Relaxed surfaces of V2IrB2 (Pnnm)

Miller indices refer to the conventional cell with roughly a = 7.2 Å, b = 9.3 Å, c = 3.1 Å. A slab's termination, or an adsorbate's site, needn't be the most stable one. Unless it was free, the lattice is the bulk crystal's, which may come from another functional.

A (221) slab (32 B, 16 Ir and 32 V atoms), relaxed in RPBE with the first 40 atoms held:
80
Lattice="9.5265 0 0 4.0797 10.4225 0 0 0 21.7738" pbc="T T F"
B 1.307 2.097 9.432
B 7.145 4.5 9.382
B 11.572 9.709 9.387
B 5.843 7.264 9.521
V 0.065 0.168 9.56
V 3.417 2.967 9.61
V 9.2 5.462 9.554
Ir 10.537 7.833 9.742
V 7.888 8.222 9.68
Ir 6.14 2.612 9.761
Ir 2.714 0.348 9.91
Ir 2.397 5.55 9.929
V 5.045 5.161 9.991
V 8.788 2.792 10.111
V 3.733 7.921 10.118
V 9.516 10.416 10.062
B 7.547 0.863 10.239
B 7.09 6.119 10.151
B 10.888 3.674 10.285
B 5.789 8.883 10.29
B 8.794 1.031 11.535
B 5.105 3.434 11.484
B 9.532 8.643 11.489
B 3.803 6.198 11.623
V 1.377 1.901 11.712
V 7.16 4.396 11.656
V 11.632 9.525 11.662
Ir 8.497 6.767 11.844
V 5.848 7.156 11.782
Ir 4.1 1.546 11.863
Ir 9.883 4.484 12.031
Ir 4.754 9.704 12.013
V 3.005 4.095 12.093
V 6.749 1.726 12.213
V 11.22 6.855 12.22
V 7.477 9.35 12.164
B 5.05 5.053 12.253
B 9.587 10.219 12.341
B 8.848 2.608 12.387
B 3.749 7.817 12.392
B 9.207 5.42 7.303
B 9.597 0.182 7.369
B 3.278 3.053 7.357
B 7.793 8.261 7.44
V 2.053 1.187 7.581
V 11.139 6.445 7.606
B 9.028 7.119 7.613
V 5.316 3.902 7.696
B 3.235 4.723 7.674
Ir 12.499 8.884 7.749
V 9.78 9.239 7.748
B 7.656 9.914 7.676
Ir 8.095 3.669 7.759
Ir 4.621 1.345 7.913
V 6.997 6.233 7.921
V 7.413 1.044 8.007
B 9.533 1.889 7.974
V 10.746 3.835 7.98
Ir 4.303 6.529 7.974
V 5.669 8.892 7.989
B 6.807 0.005 13.8
V 8.927 0.85 13.767
V 5.224 3.425 13.785
Ir 6.591 5.787 13.8
V 9.674 8.482 13.794
Ir 2.193 0.549 13.861
V 3.897 6.084 13.852
V 10.64 3.078 14.026
Ir 7.921 3.433 14.025
Ir 12.325 8.648 14.015
B 3.238 2.403 14.097
B 7.658 7.593 14.099
V 5.577 8.415 14.077
V 4.761 0.707 14.192
B 11.392 5.198 14.161
V 9.281 5.872 14.168
B 3.101 4.056 14.333
B 6.744 1.712 14.405
B 7.615 9.264 14.416
B 11.213 6.897 14.47

A (221) slab with N added as an adsorbate (32 B, 16 Ir, 1 N and 32 V atoms), relaxed in RPBE with the first 40 atoms held:
81
Lattice="9.5265 0 0 4.0797 10.4225 0 0 0 21.7738" pbc="T T F"
B 9.597 0.182 6.119
B 3.278 3.053 6.107
B 9.207 5.42 6.053
B 7.793 8.261 6.19
V 2.053 1.187 6.331
V 5.316 3.902 6.446
B 3.235 4.723 6.424
V 11.139 6.445 6.356
B 9.028 7.119 6.363
B 7.656 9.914 6.426
Ir 8.095 3.669 6.509
Ir 12.499 8.884 6.499
V 9.78 9.239 6.498
Ir 4.621 1.345 6.663
B 9.533 1.889 6.724
V 10.746 3.835 6.73
V 6.997 6.233 6.671
Ir 4.303 6.529 6.724
V 5.669 8.892 6.739
V 7.413 1.044 6.757
B 7.145 4.5 8.132
B 11.572 9.709 8.137
B 1.307 2.097 8.182
V 0.065 0.168 8.31
V 9.2 5.462 8.304
B 5.843 7.264 8.271
V 3.417 2.967 8.36
V 7.888 8.222 8.43
Ir 6.14 2.612 8.511
Ir 10.537 7.833 8.492
Ir 2.714 0.348 8.66
V 5.045 5.161 8.741
Ir 2.397 5.55 8.679
V 9.516 10.416 8.812
V 8.788 2.792 8.861
B 7.09 6.119 8.901
V 3.733 7.921 8.868
B 7.547 0.863 8.989
B 10.888 3.674 9.035
B 5.789 8.883 9.04
B 8.794 1.045 10.275
B 5.105 3.419 10.26
B 9.565 8.616 10.294
V 1.374 1.885 10.425
V 7.194 4.375 10.433
B 3.821 6.171 10.366
V 11.65 9.526 10.391
V 5.869 7.159 10.516
Ir 8.476 6.761 10.642
Ir 4.069 1.531 10.673
V 3.045 4.09 10.838
Ir 9.942 4.49 10.772
Ir 4.737 9.706 10.79
V 6.722 1.682 10.923
V 11.226 6.82 10.916
V 7.523 9.34 10.881
B 5.076 5.042 10.992
B 8.849 2.622 11.142
B 3.78 7.771 11.111
B 9.649 10.19 11.11
V 8.938 0.833 12.495
V 5.216 3.403 12.526
B 10.892 10.39 12.549
Ir 2.173 0.555 12.607
Ir 6.579 5.788 12.559
V 3.928 6.082 12.591
V 9.69 8.473 12.563
B 11.456 5.212 12.654
Ir 12.35 8.623 12.732
B 7.685 7.579 12.837
V 5.591 8.39 12.805
V 4.755 0.679 12.939
B 3.211 2.405 12.86
Ir 7.857 3.32 12.859
V 10.587 3.179 12.951
V 9.295 5.744 13.05
B 6.686 1.649 13.146
B 3.12 4.056 13.071
B 7.608 9.252 13.146
B 11.219 6.881 13.162
N 9.35 4.153 13.977

A (221) slab with N added as an adsorbate (32 B, 16 Ir, 1 N and 32 V atoms), relaxed in RPBE with the first 40 atoms held:
81
Lattice="9.5265 0 0 4.0797 10.4225 0 0 0 21.7738" pbc="T T F"
B 9.597 0.182 6.119
B 3.278 3.053 6.107
B 9.207 5.42 6.053
B 7.793 8.261 6.19
V 2.053 1.187 6.331
V 5.316 3.902 6.446
B 3.235 4.723 6.424
V 11.139 6.445 6.356
B 9.028 7.119 6.363
B 7.656 9.914 6.426
Ir 8.095 3.669 6.509
Ir 12.499 8.884 6.499
V 9.78 9.239 6.498
Ir 4.621 1.345 6.663
B 9.533 1.889 6.724
V 10.746 3.835 6.73
V 6.997 6.233 6.671
Ir 4.303 6.529 6.724
V 5.669 8.892 6.739
V 7.413 1.044 6.757
B 7.145 4.5 8.132
B 11.572 9.709 8.137
B 1.307 2.097 8.182
V 0.065 0.168 8.31
V 9.2 5.462 8.304
B 5.843 7.264 8.271
V 3.417 2.967 8.36
V 7.888 8.222 8.43
Ir 6.14 2.612 8.511
Ir 10.537 7.833 8.492
Ir 2.714 0.348 8.66
V 5.045 5.161 8.741
Ir 2.397 5.55 8.679
V 9.516 10.416 8.812
V 8.788 2.792 8.861
B 7.09 6.119 8.901
V 3.733 7.921 8.868
B 7.547 0.863 8.989
B 10.888 3.674 9.035
B 5.789 8.883 9.04
B 8.804 1.021 10.258
B 5.104 3.423 10.267
B 9.567 8.639 10.315
V 1.39 1.892 10.421
V 7.17 4.375 10.404
B 3.821 6.172 10.373
V 11.646 9.528 10.395
V 5.879 7.169 10.532
Ir 8.497 6.78 10.65
Ir 4.078 1.552 10.679
Ir 9.896 4.496 10.811
Ir 4.746 9.702 10.77
V 6.736 1.699 10.908
V 3.023 4.098 10.867
V 11.233 6.788 10.925
V 7.532 9.362 10.925
B 5.069 5.042 10.998
B 8.884 2.562 11.097
B 3.783 7.769 11.112
B 9.641 10.213 11.155
B 6.89 0.027 12.45
V 8.958 0.852 12.506
V 5.266 3.414 12.547
Ir 6.58 5.729 12.543
Ir 2.199 0.573 12.569
V 3.92 6.06 12.601
B 7.557 7.586 12.578
Ir 7.967 3.434 12.731
V 9.687 8.488 12.683
Ir 12.352 8.625 12.723
B 3.29 2.391 12.824
V 10.673 3.071 12.773
V 5.526 8.432 12.828
B 11.424 5.181 12.937
V 9.318 5.859 12.915
V 4.825 0.656 13.065
B 6.809 1.715 13.109
B 3.133 4.037 13.103
B 11.249 6.882 13.202
B 7.537 9.192 13.339
N 8.754 9.522 14.069

A (221) slab (32 B, 16 Ir and 32 V atoms), relaxed in RPBE with the first 40 atoms held:
80
Lattice="9.5265 0 0 4.0797 10.4225 0 0 0 21.7738" pbc="T T F"
B 9.597 0.182 6.119
B 3.278 3.053 6.107
B 9.207 5.42 6.053
B 7.793 8.261 6.19
V 2.053 1.187 6.331
V 5.316 3.902 6.446
B 3.235 4.723 6.424
V 11.139 6.445 6.356
B 9.028 7.119 6.363
B 7.656 9.914 6.426
Ir 8.095 3.669 6.509
Ir 12.499 8.884 6.499
V 9.78 9.239 6.498
Ir 4.621 1.345 6.663
B 9.533 1.889 6.724
V 10.746 3.835 6.73
V 6.997 6.233 6.671
Ir 4.303 6.529 6.724
V 5.669 8.892 6.739
V 7.413 1.044 6.757
B 7.145 4.5 8.132
B 11.572 9.709 8.137
B 1.307 2.097 8.182
V 0.065 0.168 8.31
V 9.2 5.462 8.304
B 5.843 7.264 8.271
V 3.417 2.967 8.36
V 7.888 8.222 8.43
Ir 6.14 2.612 8.511
Ir 10.537 7.833 8.492
Ir 2.714 0.348 8.66
V 5.045 5.161 8.741
Ir 2.397 5.55 8.679
V 9.516 10.416 8.812
V 8.788 2.792 8.861
B 7.09 6.119 8.901
V 3.733 7.921 8.868
B 7.547 0.863 8.989
B 10.888 3.674 9.035
B 5.789 8.883 9.04
B 8.801 1.019 10.26
B 5.102 3.414 10.268
B 9.569 8.619 10.295
V 1.384 1.884 10.427
V 7.17 4.382 10.409
B 3.812 6.165 10.373
V 11.656 9.523 10.389
V 5.864 7.159 10.517
Ir 4.068 1.536 10.685
Ir 8.466 6.759 10.652
Ir 9.895 4.491 10.82
Ir 4.74 9.697 10.801
V 6.736 1.682 10.913
V 3.022 4.086 10.867
V 11.221 6.794 10.92
V 7.533 9.343 10.882
B 5.068 5.037 11.004
B 8.877 2.561 11.098
B 3.778 7.761 11.117
B 9.664 10.199 11.116
V 8.94 0.846 12.501
V 5.259 3.411 12.549
Ir 2.226 0.539 12.613
Ir 6.599 5.777 12.552
V 3.914 6.063 12.598
V 9.707 8.464 12.56
B 10.923 10.412 12.554
Ir 7.957 3.42 12.735
Ir 12.357 8.625 12.728
V 10.673 3.054 12.77
B 7.683 7.579 12.845
V 5.602 8.408 12.822
V 4.798 0.684 12.949
B 3.275 2.386 12.88
B 11.419 5.179 12.934
V 9.303 5.847 12.93
B 6.781 1.701 13.126
B 3.127 4.037 13.106
B 11.241 6.879 13.202
B 7.642 9.252 13.156
